Relaxed crystal structures

Ba2GdBiO6 (R-3), relaxed in r2SCAN:
{"group": "R-3", "cell": {"a": 6.134, "c": 14.892}, "sites": [["Ba", "6c", 0, 0, 0.2509], ["Gd", "3a", 0, 0, 0], ["Bi", "3b", 0, 0, 0.5], ["O", "18f", 0.2234, 0.3471, 0.0857]]}

Ra2GdBiO6 (Fm-3m), relaxed in r2SCAN:
{"group": "Fm-3m", "cell": {"a": 8.742}, "sites": [["Ra", "8c", 0.25, 0.25, 0.25], ["Gd", "4a", 0, 0, 0], ["Bi", "4b", 0.5, 0.5, 0.5], ["O", "24e", 0.259, 0, 0]]}

Ba2LaBiO6 (P21/c), relaxed in r2SCAN:
{"group": "P2_1/n", "cell": {"a": 6.241, "b": 6.219, "c": 8.785, "beta": 90.42}, "sites": [["Ba", "4e", -0.0069, 0.5195, 0.2514], ["La", "2a", 0, 0, 0], ["Bi", "2d", 0, 0, 0.5], ["O", "4e", 0.0731, -0.0136, 0.2655], ["O", "4e", -0.2421, 0.2869, 0.0391], ["O", "4e", -0.291, -0.2381, 0.0402]]}

Ra2YBiO6 (Fm-3m), relaxed in r2SCAN:
{"group": "Fm-3m", "cell": {"a": 8.685}, "sites": [["Ra", "8c", 0.25, 0.25, 0.25], ["Y", "4a", 0, 0, 0], ["Bi", "4b", 0.5, 0.5, 0.5], ["O", "24e", 0.2574, 0, 0]]}

LiAc2BiO6 (P21/c), relaxed in r2SCAN:
{"group": "P2_1/n", "cell": {"a": 5.842, "b": 5.945, "c": 8.263, "beta": 89.71}, "sites": [["Ac", "4e", -0.0097, 0.5444, 0.249], ["Li", "2a", 0, 0, 0], ["Bi", "2d", 0, 0, 0.5], ["O", "4e", 0.0855, -0.0258, 0.2537], ["O", "4e", -0.2133, 0.297, 0.0442], ["O", "4e", -0.2987, -0.2142, 0.047]]}

Ba2BiScO6 (Fm-3m), relaxed in r2SCAN:
{"group": "Fm-3m", "cell": {"a": 8.384}, "sites": [["Ba", "8c", 0.25, 0.25, 0.25], ["Sc", "4a", 0, 0, 0], ["Bi", "4b", 0.5, 0.5, 0.5], ["O", "24e", 0.2502, 0, 0]]}

Ra2GdBiO6 (P63mc), relaxed in r2SCAN:
{"group": "P6_3mc", "cell": {"a": 6.25, "c": 10.737}, "sites": [["Ra", "2a", 0, 0, 0.99], ["Ra", "2b", "1/3", "2/3", 0.2788], ["Gd", "2b", "1/3", "2/3", 0.6476], ["Bi", "2b", "1/3", "2/3", 0.9311], ["O", "6c", 0.1803, 0.8197, 0.8081], ["O", "6c", 0.4916, 0.5084, 1.0433]]}

Ra2GdBiO6 (P4/mmm), relaxed in r2SCAN:
{"group": "P4/mmm", "cell": {"a": 4.401, "c": 8.745}, "sites": [["Ra", "2h", 0.5, 0.5, 0.242], ["Gd", "1a", 0, 0, 0], ["Bi", "1b", 0, 0, 0.5], ["O", "2f", 0, 0.5, 0], ["O", "2e", 0, 0.5, 0.5], ["O", "2g", 0, 0, 0.2625]]}
